Relaxed structures from a DFT study of the asymmetric 46.4° grain boundary (12 -11 5)/(16 -3 -5) (Σ29) in L12 Al3Sc

They can include metastable forms and reference structures, such as a clean host or a free molecule. Learned potentials proposed many of the starting structures, and made any amorphous part.

A form of the boundary (402 Al and 134 Sc atoms), relaxed in r2SCAN:
536
Lattice="12.2598 0 0.0046 -5.4488 23.1975 -0.0007 4.0632 -11.2478 32.9642" pbc="T T T"
Sc 6.13 0 0.005
Al 3.405 11.599 0.004
Al 4.074 2.03 0.057
Sc 2.036 4.07 0.192
Al 1.362 13.634 0.176
Al 0.009 6.112 0.319
Al -0.694 15.689 0.331
Sc 10.236 8.154 0.448
Al -2.733 17.723 0.431
Al 7.5 19.767 0.509
Al 8.179 10.196 0.565
Al 5.453 21.812 0.641
Al 8.86 0.645 0.73
Sc 6.122 12.234 0.732
Al 6.813 2.677 0.781
Al 4.76 4.711 0.871
Al 4.083 14.272 0.874
Al 2.726 6.747 1.022
Sc 2.042 16.312 1.051
Al 0.703 8.804 1.176
Al 0.001 18.36 1.174
Al -1.354 10.849 1.292
Sc -2.042 20.396 1.268
Al -4.091 22.452 1.34
Sc 11.576 1.295 1.478
Al 9.537 3.325 1.527
Al 8.849 12.898 1.461
Sc 7.503 5.364 1.588
Al 6.805 14.921 1.597
Al 5.445 7.386 1.692
Al 4.759 16.973 1.764
Sc 3.425 9.428 1.905
Al 2.731 18.993 1.886
Al 0.698 21.032 2.005
Al 4.081 -0.14 2.057
Al 1.375 11.474 2.062
Al 2.016 1.936 2.171
Sc -0.688 13.535 2.187
Al 0.007 3.963 2.291
Al -2.74 15.57 2.349
Al 10.232 6.013 2.355
Al 8.192 8.051 2.417
Sc 7.483 17.624 2.451
Al 6.153 10.09 2.603
Al 5.444 19.648 2.582
Al 6.816 0.502 2.741
Sc 4.749 2.528 2.795
Al 4.081 12.081 2.794
Sc 3.434 21.688 2.777
Al 2.703 4.589 2.991
Al 2.025 14.123 2.96
Sc 0.686 6.649 3.098
Al -0.015 16.188 3.108
Al -1.307 8.731 3.2
Al -2.052 18.241 3.231
Sc 8.876 10.755 3.324
Al -4.068 20.307 3.299
Al 11.568 -0.808 3.458
Al 9.528 1.199 3.518
Al 7.486 3.21 3.535
Al 6.83 12.733 3.508
Al 5.398 5.227 3.561
Sc 4.754 14.736 3.594
Al 3.397 7.218 3.756
Al 2.709 16.764 3.857
Al 1.423 9.294 3.968
Al -0.661 11.372 4.002
Sc 0.682 18.824 3.963
Sc 1.997 -0.203 4.127
Al -1.34 20.91 4.064
Al -2.717 13.406 4.235
Sc 10.199 3.893 4.295
Al -0.071 1.83 4.357
Al 8.248 5.94 4.365
Sc 6.138 7.91 4.356
Al 7.482 15.425 4.353
Al 5.453 17.453 4.559
Al 3.424 19.393 4.62
Al 4.137 9.931 4.72
Al 4.745 0.357 4.804
Al 1.42 21.477 4.779
Al 2.655 2.477 4.927
Sc 1.978 11.936 4.907
Al 0.015 14.08 4.966
Al 0.631 4.541 5.121
Al 10.903 6.61 5.148
Al 8.985 8.564 5.053
Sc -2.112 16.051 5.181
Al 8.175 18.18 5.227
Sc 6.163 20.26 5.28
Sc 7.446 1.01 5.443
Al 5.402 3.051 5.406
Al 6.869 10.523 5.362
Al 4.815 12.473 5.587
Al 2.7 14.531 5.735
Al 9.543 -0.967 5.891
Sc 3.376 5.057 5.899
Al 1.373 7.158 5.901
Sc -0.556 9.38 6.005
Al 0.609 16.596 6.014
Al -1.359 18.72 6.012
Al 6.269 5.679 6.1
Al -3.304 20.915 6.11
Al 5.443 15.198 6.18
Al 8.066 3.694 6.302
Al 4.007 7.75 6.338
Sc 7.539 13.245 6.306
Al 12.218 -0.31 6.509
Al 10.122 1.85 6.482
Al -0.956 12.168 6.601
Al 1.424 19.166 6.746
Al 2.663 0.449 6.833
Al 2.291 9.678 6.843
Sc 3.357 17.01 6.768
Sc 4.991 -1.779 6.892
Al 7.257 8.064 6.908
Al 9.135 10.658 6.961
Al 10.477 4.78 7.07
Al 4.075 19.631 7.149
Sc 0.6 2.494 7.178
Al 7.896 16.257 7.178
Al 5.333 1.02 7.489
Al 9.948 7.822 7.491
Al 2.903 12.378 7.599
Al 7.451 19.335 7.596
Sc 5.222 9.931 7.71
Al -2.324 14.16 7.738
Sc 0.63 14.25 7.918
Al 7.863 -1.792 8.001
Sc 5.605 3.783 7.975
Al 0.802 5.285 8.026
Al -1.741 16.792 8.028
Al 5.289 6.614 8.253
Sc 8.096 0.955 8.401
Al 0.57 8.064 8.356
Al 5.46 12.671 8.36
Al 0.607 11.038 8.453
Al -2.169 19.629 8.46
Al 3.321 2.276 8.818
Sc 5.572 15.406 8.804
Sc 10.942 -2.001 8.9
Al 3.38 -0.752 8.923
Sc 8.091 6.38 8.942
Al 0.891 16.99 8.922
Al 5.398 18.174 8.867
Al 8.186 3.649 8.953
Al 10.896 0.843 9.084
Al 3.292 5.072 9.109
Al 7.996 9.394 9.112
Al 3.276 8.086 9.234
Sc 8.152 12.313 9.281
Al 0.614 19.677 9.315
Sc 10.912 3.635 9.589
Al 8.209 15.161 9.647
Al 6.038 -0.692 9.654
Al 3.37 10.854 9.671
Al 10.871 6.499 9.752
Al 3.387 13.869 9.79
Sc 8.192 17.985 9.829
Sc -1.469 9.437 9.851
Al 1.342 -2.254 10.014
Al 6.082 2.1 10.048
Al -1.329 12.368 10.001
Al 3.373 16.705 10.021
Sc 1.299 0.683 10.124
Al 3.373 19.587 10.194
Al 1.352 3.565 10.356
Al 6.115 5.004 10.353
Al 6.086 7.957 10.427
Sc -1.323 15.204 10.43
Al 8.861 -0.777 10.542
Al 6.062 10.806 10.527
Al -1.306 18.045 10.645
Sc 1.327 6.485 10.69
Al 8.901 2.022 10.933
Al 1.295 9.367 10.868
Al 6.142 13.678 10.891
Sc 4.077 -2.326 11.032
Sc 1.339 12.265 11.058
Al 4.028 0.601 11.23
Al 8.889 4.966 11.217
Al 6.136 16.597 11.189
Al 11.559 -3.723 11.298
Al 8.826 7.838 11.327
Al 1.382 15.149 11.257
Al 11.582 -0.865 11.504
Sc 4.047 3.481 11.481
Al 8.844 10.729 11.529
Al 4.049 6.381 11.665
Sc 1.383 18.023 11.655
Al 11.594 1.993 11.793
Al 8.901 13.57 11.789
Al 6.817 -2.341 11.898
Sc 4.042 9.257 11.908
Al 11.598 4.891 12.047
Al 4.053 12.153 12.101
Al 8.892 16.472 12.075
Sc 6.812 0.491 12.208
Al -0.711 7.797 12.232
Al 2.033 -3.841 12.295
Al -0.696 10.68 12.424
Sc 4.077 15.044 12.375
Al 2.012 -0.955 12.515
Al 6.811 3.383 12.501
Al 4.086 17.931 12.606
Al 2.018 1.917 12.736
Sc 6.797 6.295 12.716
Al -0.665 13.532 12.677
Sc 9.531 -2.397 12.864
Al 6.793 9.182 12.875
Al 2.034 4.823 12.993
Al -0.644 16.414 12.954
Sc 6.801 12.046 13.101
Al 4.775 -3.917 13.249
Al 9.547 0.444 13.158
Al 2.01 7.715 13.205
Sc 9.561 3.32 13.42
Al 2.009 10.602 13.416
Al 6.819 14.932 13.382
Al 4.761 -1.039 13.512
Al 9.537 6.221 13.639
Al 2.027 13.469 13.648
Sc 6.809 17.83 13.621
Al 12.252 -2.498 13.832
Al 4.756 1.838 13.755
Sc 9.525 9.103 13.818
Al 2.052 16.35 13.928
Al 4.749 4.735 13.991
Sc 12.256 0.371 14.094
Al 9.54 11.974 14.054
Al 7.505 -3.971 14.197
Al 4.742 7.619 14.199
Al 0.004 3.248 14.337
Sc -2.698 14.845 14.309
Al 4.748 10.506 14.412
Al 7.496 -1.118 14.472
Sc -0.004 6.141 14.556
Al -2.718 17.729 14.564
Al 7.496 1.761 14.73
Al 4.757 13.383 14.657
Sc 2.716 -2.593 14.815
Al -0.014 9.032 14.753
Al 4.759 16.269 14.923
Al 7.489 4.638 14.967
Sc -0.008 11.906 15.005
Al 2.716 0.285 15.053
Al 10.206 -4.057 15.167
Al 7.486 7.548 15.177
Sc 2.716 3.164 15.285
Al 0.006 14.775 15.251
Al 10.212 -1.185 15.426
Al 7.486 10.419 15.389
Al 2.713 6.057 15.51
Sc 0.006 17.649 15.508
Al 7.491 13.302 15.631
Al 10.222 1.681 15.685
Sc 2.702 8.948 15.727
Al 5.448 -2.672 15.783
Al 10.22 4.572 15.912
Al 7.486 16.172 15.885
Sc 5.446 0.208 16.033
Al 2.71 11.829 15.96
Al 12.927 -4.139 16.138
Al 10.21 7.462 16.121
Sc 2.712 14.699 16.215
Al 5.448 3.088 16.266
Al 10.208 10.343 16.341
Al 12.931 -1.263 16.382
Al 8.168 -5.623 16.486
Sc 5.443 5.976 16.486
Al 0.666 1.606 16.627
Al -2.057 13.213 16.586
Al 5.426 8.862 16.702
Sc 8.162 -2.749 16.753
Al 0.664 4.488 16.848
Al -2.053 16.089 16.83
Sc 5.428 11.742 16.935
Al 8.164 0.121 17.008
Al 3.388 -4.223 17.083
Al 0.654 7.378 17.056
Sc 8.173 3.001 17.241
Al 5.426 14.621 17.185
Al 3.383 -1.352 17.337
Al 0.652 10.269 17.283
Sc 10.868 -5.699 17.46
Al 8.161 5.892 17.458
Al 0.662 13.135 17.542
Al 3.388 1.531 17.579
Al 10.868 -2.825 17.718
Sc 8.158 8.786 17.683
Al 3.388 4.402 17.791
Al 0.668 16.007 17.801
Al 8.158 11.665 17.916
Al 6.115 -4.319 18.046
Sc 10.882 0.044 17.963
Al 3.385 7.311 18.001
Al 10.888 2.918 18.215
Al 3.378 10.189 18.238
Sc 8.158 14.543 18.153
Al 6.117 -1.433 18.311
Al 13.592 -5.779 18.404
Sc 10.878 5.809 18.412
Al 3.378 13.067 18.496
Al 6.126 1.444 18.556
Al 10.87 8.702 18.631
Sc 13.572 -2.895 18.659
Al 6.132 4.331 18.769
Al 3.369 15.921 18.771
Al 1.334 -0.024 18.914
Sc -1.382 11.579 18.874
Al 8.822 -4.401 19.04
Al 6.126 7.215 18.977
Al -1.378 14.448 19.136
Sc 1.349 2.847 19.151
Al 6.118 10.111 19.213
Sc 4.066 -5.881 19.347
Al 8.847 -1.519 19.32
Al 1.337 5.728 19.329
Sc 1.313 8.629 19.548
Al 6.113 12.989 19.456
Al 4.055 -2.983 19.587
Al 8.865 1.348 19.552
Al 6.099 15.867 19.719
Al 8.865 4.235 19.763
Al 1.328 11.506 19.81
Sc 4.073 -0.097 19.867
Al 11.518 -4.464 20.015
Al 8.84 7.127 19.976
Al 4.081 2.767 20.093
Sc 1.343 14.347 20.104
Al 8.856 10.033 20.232
Al 11.539 -1.582 20.291
Sc 4.078 5.654 20.253
Al 6.788 -5.981 20.362
Al 11.571 1.27 20.544
Al 4.063 8.567 20.468
Al 8.862 12.905 20.454
Sc 6.798 -3.094 20.594
Al 11.585 4.153 20.736
Al 8.842 15.791 20.673
Sc 4.063 11.459 20.76
Al 1.982 -4.522 20.893
Al 6.821 -0.203 20.867
Al -0.724 7.059 20.921
Sc 6.833 2.693 21.06
Al 4.057 14.29 21.071
Al 1.973 -1.621 21.179
Al -0.72 9.956 21.175
Sc 9.491 -6.073 21.313
Al 6.825 5.569 21.304
Al 2.03 1.221 21.439
Sc 6.828 8.469 21.487
Al -0.707 12.815 21.465
Al 2.048 4.111 21.641
Al 9.492 -3.2 21.711
Al 6.846 11.349 21.738
Al -0.685 15.673 21.67
Al 4.738 -4.647 21.779
Al 1.985 6.983 21.751
Sc 9.535 -0.315 21.911
Sc 6.797 14.275 21.936
Al 1.973 9.928 22.035
Al 4.732 -1.728 22.077
Al 9.58 2.583 22.101
Al 12.18 -6.095 22.324
Sc 9.547 5.465 22.278
Al 4.813 1.144 22.441
Al 2.013 12.727 22.427
Sc 12.197 -3.254 22.539
Al 4.788 3.993 22.541
Al 4.759 6.946 22.615
Al 9.522 8.385 22.613
Al 7.502 -7.637 22.775
Sc 9.575 11.267 22.844
Al 7.501 -4.755 22.947
Al 4.792 9.85 22.92
Al 12.203 -0.419 22.967
Al 9.532 14.203 22.955
Sc 2.683 -6.035 23.139
Sc 12.343 2.513 23.117
Al 7.487 -1.919 23.178
Al 0.003 5.45 23.217
Al 2.666 -3.211 23.321
Al 7.504 1.096 23.298
Al 4.836 12.642 23.315
Sc -0.038 8.315 23.379
Al 10.26 -7.727 23.653
Sc 2.722 -0.363 23.687
Al 7.598 3.863 23.734
Al 2.878 2.555 23.856
Al 7.582 6.878 23.859
Al -0.021 11.107 23.885
Al 9.983 -5.04 24.046
Sc 2.783 5.57 24.026
Al 2.688 8.3 24.016
Al 7.494 12.702 24.045
Al 5.476 -6.224 24.101
Al 7.553 9.673 24.15
Sc -0.068 13.951 24.068
Sc 5.302 -3.456 24.165
Al 13.043 -7.679 24.508
Al 10.267 0.911 24.515
Al 5.414 -0.721 24.608
Al 10.304 3.886 24.612
Sc 2.778 10.995 24.567
Al 5.585 5.336 24.715
Al 12.616 -4.842 24.94
Al 10.072 6.664 24.942
Sc 5.27 8.167 24.993
Al 3.011 13.742 24.967
Sc 10.244 -2.3 25.05
Al 13.199 -2.21 25.231
Sc 5.652 2.018 25.258
Al 3.423 -7.385 25.372
Al 7.971 -0.428 25.37
Al 0.926 4.127 25.477
Al 5.541 10.93 25.479
Al 6.799 -7.681 25.819
Al 2.978 -4.307 25.791
Sc 10.274 9.456 25.79
Al 0.398 7.17 25.899
Al 1.739 1.292 26.007
Al 8.583 2.272 26.125
Al 3.618 3.885 26.06
Al 8.211 11.501 26.135
Sc 5.884 13.729 26.076
Al 9.45 -7.216 26.222
Sc 7.517 -5.06 26.2
Al 11.83 -0.218 26.368
Al 0.752 10.099 26.486
Al -1.344 12.259 26.459
Al 6.868 4.2 26.63
Sc 3.336 -1.296 26.662
Al 2.808 8.256 26.666
Al 5.432 -3.248 26.788
Al 14.179 -8.965 26.859
Al 4.605 6.27 26.868
Al 12.233 -6.771 26.957
Al 10.265 -4.646 26.954
Sc 11.43 2.569 26.963
Al 9.502 4.791 27.067
Sc 7.498 6.892 27.069
Al 1.331 12.916 27.077
Al 8.174 -2.581 27.234
Al 6.059 -0.524 27.381
Sc 3.428 10.94 27.525
Al 4.006 1.427 27.606
Al 5.472 8.899 27.563
Sc 4.711 -8.311 27.688
Al 2.7 -6.23 27.741
Sc 12.987 -4.101 27.787
Al -0.029 5.34 27.821
Al 10.243 7.409 27.847
Al 1.89 3.386 27.915
Al 10.859 -2.13 28.002
Al 8.219 9.472 28.041
Sc 8.896 0.014 28.062
Al 9.455 -9.527 28.189
Al 6.738 2.019 28.248
Al 6.129 11.593 28.165
Al 7.45 -7.443 28.348
Al 5.421 -5.504 28.409
Al 3.392 -3.476 28.615
Sc 4.736 4.04 28.612
Al 2.626 6.01 28.603
Al 10.945 10.12 28.611
Al 13.591 -1.457 28.733
Sc 0.675 8.057 28.673
Sc 8.877 12.153 28.841
Al 12.215 -8.961 28.904
Sc 10.193 -6.874 29.005
Al 11.535 0.578 28.966
Al 9.451 2.656 29
Al 8.165 -4.815 29.111
Al 7.477 4.732 29.212
Sc 6.12 -2.786 29.374
Al 5.476 6.723 29.407
Al 3.388 8.739 29.433
Al 4.044 -0.784 29.46
Al 1.346 10.751 29.45
Al -0.693 12.758 29.51
Sc 1.998 1.194 29.644
Al 14.942 -8.357 29.669
Al 12.927 -6.291 29.737
Al 12.181 3.219 29.768
Al 10.889 -4.239 29.86
Sc 10.189 5.301 29.87
Al 8.849 -2.173 30.008
Al 8.172 7.361 29.977
Sc 7.44 -9.738 30.192
Al 6.793 -0.132 30.174
Sc 6.125 9.422 30.173
Al 4.059 11.448 30.227
Al 5.43 -7.698 30.387
Al 4.721 1.86 30.365
Sc 3.391 -5.675 30.517
Al 13.615 -3.62 30.619
Al 2.682 3.898 30.551
Al 0.642 5.936 30.613
Al 10.868 7.987 30.677
Sc 11.562 -1.586 30.781
Al 8.858 10.014 30.797
Al 9.499 0.475 30.906
Al 6.793 12.09 30.911
Al 10.177 -9.083 30.963
Al 8.143 -7.043 31.082
Sc 7.449 2.522 31.063
Al 6.116 -5.023 31.204
Al 5.429 4.564 31.276
Al 4.069 -2.972 31.371
Sc 3.371 6.586 31.381
Al 1.337 8.625 31.442
Al 2.025 -0.948 31.507
Sc -0.702 10.654 31.49
Al 14.965 -10.502 31.628
Sc 12.916 -8.446 31.701
Al 12.228 1.1 31.676
Al 10.873 -6.411 31.794
Al 10.171 3.145 31.792
Sc 8.832 -4.362 31.917
Al 8.148 5.202 31.946
Al 6.791 -2.322 32.094
Al 6.115 7.239 32.098
Sc 4.752 -0.285 32.236
Al 4.061 9.273 32.187
Al 2.014 11.305 32.238
Al 5.422 -9.863 32.327
Al 2.695 1.754 32.403
Al 3.375 -7.817 32.459
Al 13.607 -5.774 32.537
Sc 0.638 3.795 32.521
Al 11.568 -3.739 32.637
Al 10.865 5.837 32.649
Al 9.513 -1.684 32.792
Sc 8.838 7.88 32.776
Al 6.801 9.92 32.912
